Relaxed surfaces of Hf3AlO (Cmcm)

Miller indices refer to the conventional cell with roughly a = 3.3 Å, b = 11.3 Å, c = 8.7 Å. A slab's termination, or an adsorbate's site, needn't be the most stable one. Unless it was free, the lattice is the bulk crystal's, which may come from another functional.

A (010) slab (12 Al, 36 Hf and 12 O atoms), relaxed in PBEsol:
60
Lattice="6.5523 0 0 0 8.7901 0 0 0 31.8873" pbc="T T F"
O 6.551 4.531 7.755
O 6.551 8.655 7.755
Hf 6.55 6.593 8.005
Hf 3.277 6.593 8.355
Hf 1.593 0.319 8.963
Hf 4.959 0.321 8.966
Hf 1.593 4.076 8.963
Hf 4.959 4.074 8.966
Al 0.004 2.198 10.381
Al 3.273 2.198 10.363
Al 1.497 6.593 10.368
Al 5.055 6.593 10.369
Hf 3.276 4.813 11.562
Hf 3.276 8.373 11.562
Hf 0.001 4.696 11.665
Hf 0.001 8.489 11.665
Hf 1.65 2.198 12.666
Hf 4.902 2.198 12.659
O 1.668 0.009 13.132
O 4.884 0.012 13.131
O 1.668 4.386 13.132
O 4.884 4.383 13.131
Hf 1.637 6.593 13.578
Hf 4.916 6.593 13.575
Hf 3.278 0.387 14.65
Hf 6.549 0.392 14.654
Hf 3.278 4.008 14.65
Hf 6.549 4.003 14.654
Al 3.28 6.593 15.855
Al 6.549 6.593 15.86
Al 1.641 2.198 16.027
Al 4.911 2.198 16.032
Hf 1.641 4.788 17.233
Hf 4.912 4.782 17.237
Hf 1.641 8.398 17.233
Hf 4.912 8.403 17.237
Hf 0.001 2.198 18.31
Hf 3.274 2.198 18.312
O 3.307 4.407 18.757
O 6.522 4.404 18.755
O 3.307 8.778 18.757
O 6.522 8.781 18.755
Hf 3.288 6.593 19.228
Hf 6.54 6.593 19.221
Hf 1.637 0.301 20.222
Hf 1.637 4.094 20.222
Hf 4.914 0.418 20.325
Hf 4.914 3.978 20.325
Al 0.141 2.198 21.52
Al 3.135 2.198 21.518
Al 1.634 6.593 21.506
Al 4.918 6.593 21.524
Hf 0.045 4.714 22.924
Hf 3.232 4.716 22.921
Hf 0.045 8.471 22.924
Hf 3.232 8.469 22.921
Hf 4.913 2.198 23.532
Hf 1.64 2.198 23.882
O 1.639 0.136 24.133
O 1.639 4.26 24.133

A (010) slab (6 Al, 18 Hf and 6 O atoms), relaxed in PBEsol with the first 13 atoms held:
30
Lattice="3.2761 0 0 0 8.7901 0 0 0 30.8299" pbc="T T F"
Hf 0 4.782 12.072
Hf 0 8.403 12.072
Hf 1.638 2.198 13.129
O 1.638 0 13.596
O 1.638 4.395 13.596
Hf 1.638 6.593 14.063
Hf 0 0.387 15.121
Hf 0 4.008 15.121
Al 0 6.593 16.331
Al 1.638 2.198 16.49
Hf 1.638 4.782 17.701
Hf 1.638 8.403 17.701
Hf 0 2.198 18.758
Hf 0 2.198 7.695
O 0 0.074 8.06
O 0 4.321 8.06
Hf 0 6.593 8.473
Hf 1.638 0.344 9.471
Hf 1.638 4.051 9.471
Al 1.638 6.593 10.704
Al 0 2.198 10.836
O 0 0.035 19.237
O 0 4.36 19.237
Hf 0 6.593 19.656
Hf 1.638 0.37 20.797
Hf 1.638 4.025 20.797
Al 1.638 6.593 21.867
Al 0 2.198 22.293
Hf 0 4.912 23.233
Hf 0 8.273 23.233

A (130) slab (10 Al, 30 Hf and 10 O atoms), relaxed in PBEsol:
50
Lattice="7.4724 0 0 0 8.7901 0 0 0 26.0012" pbc="T T F"
Al 2.183 6.593 7.372
O 5.293 0.035 7.993
O 5.293 4.36 7.993
Hf 7.442 4.816 7.951
Hf 4.923 6.593 7.961
Hf 7.442 8.369 7.951
Al 0.963 2.198 8.263
Hf 3.137 0.371 8.369
Hf 3.137 4.024 8.369
Hf 5.625 2.198 8.512
Al 7.467 6.593 10.039
Hf 2.801 6.593 10.185
Hf 5.375 4.781 10.351
Hf 5.375 8.404 10.351
O 3.12 0.027 10.534
O 3.12 4.368 10.534
Hf 0.904 0.432 10.683
Hf 0.904 3.963 10.683
Hf 3.535 2.198 10.819
Al 6.274 2.198 11.177
Al 5.34 6.593 12.463
Hf 0.663 6.593 12.719
Hf 3.231 4.778 12.751
Hf 3.231 8.407 12.751
O 1.009 0 13.001
O 1.009 4.395 13.001
Hf 6.259 0.383 13.25
Hf 1.354 2.198 13.283
Hf 6.259 4.012 13.25
Al 4.15 2.198 13.538
Al 3.216 6.593 14.824
Hf 5.955 6.593 15.182
Hf 1.114 4.827 15.318
Hf 1.114 8.358 15.318
O 6.37 4.422 15.468
O 6.37 8.763 15.468
Hf 4.115 0.386 15.651
Hf 4.115 4.009 15.651
Hf 6.689 2.198 15.817
Al 2.022 2.198 15.963
Hf 3.865 6.593 17.489
Hf 6.353 4.766 17.632
Hf 6.353 8.419 17.632
Al 1.055 6.593 17.738
Hf 4.567 2.198 18.04
O 4.197 4.43 18.008
O 4.197 8.755 18.008
Hf 2.048 0.421 18.05
Hf 2.048 3.974 18.05
Al 7.307 2.198 18.63

A (001) slab (4 Al, 12 Hf and 4 O atoms), relaxed in PBEsol with the first 10 atoms held:
20
Lattice="3.2761 0 0 1.6381 5.6291 0 0 0 30.7694" pbc="T T F"
Hf 3.276 0.467 11.895
Al 1.638 2.735 11.895
Hf 3.276 4.105 13.706
O 0 0 14.093
Hf 1.638 1.525 14.479
Al 3.276 2.894 16.29
Hf 1.638 5.162 16.29
Hf 1.638 1.525 18.101
O 0 0 18.488
Hf 3.276 4.105 18.874
Al 3.276 2.815 7.323
Hf 1.638 5.129 7.625
Hf 1.638 1.574 9.287
O 3.276 0.023 9.734
Hf 3.276 4.099 10.083
Hf 3.276 0.43 20.714
Al 1.638 2.754 20.689
Hf 3.276 4.103 22.545
O 1.638 5.594 23.041
Hf 1.638 1.459 23.144

A (131) slab (10 Al, 30 Hf and 10 O atoms), relaxed in PBEsol with the first 20 atoms held:
50
Lattice="7.4724 0 0 2.1546 9.13 0 0 0 26.318" pbc="T T F"
Hf 7.544 7.486 11.035
O 5.318 7.796 11.362
Hf 3.092 8.106 11.69
Hf 3.515 0.698 12.252
Hf 5.389 3.332 12.432
Al 6.301 0.629 12.5
O 3.163 2.897 12.55
Al 7.498 5.165 12.601
Hf 0.937 2.462 12.669
Hf 2.811 5.096 12.849
Hf 5.389 6.819 13.411
O 3.163 7.129 13.739
Hf 8.41 7.438 14.066
Hf 1.361 0.031 14.628
Hf 3.234 2.665 14.808
O 1.009 2.23 14.927
Al 6.301 9.092 14.876
Hf 6.255 1.795 15.045
Al 5.343 4.498 14.977
Hf 8.129 4.429 15.225
Al 3.251 2.012 7.644
Hf 7.898 2.088 7.721
O 7.478 4.241 7.677
Al 4.36 6.562 7.698
Hf 2.188 4.642 7.802
Hf 5.289 3.907 8.056
Hf 7.112 6.359 8.256
Hf 2.185 8.15 8.696
O 7.458 8.384 8.946
Hf 5.261 8.777 9.32
Hf 5.676 1.308 9.685
Hf 7.524 3.971 10.097
Al 0.981 1.253 10.192
O 5.288 3.54 10.209
Al 2.159 5.83 10.249
Hf 3.084 3.12 10.255
Hf 4.966 5.784 10.454
Hf 3.253 6.117 15.87
O 8.517 6.459 16.087
Hf 6.257 6.826 16.49
Hf 8.851 8.517 16.924
Hf 1.005 2.015 17.1
Hf 4.16 1.133 17.337
Al 4.116 8.476 17.32
O 6.323 1.517 17.414
Hf 6 3.714 17.449
Al 3.156 3.738 17.643
Hf 8.418 5.506 18.02
O 6.286 5.569 18.458
Hf 4.27 6.035 18.618
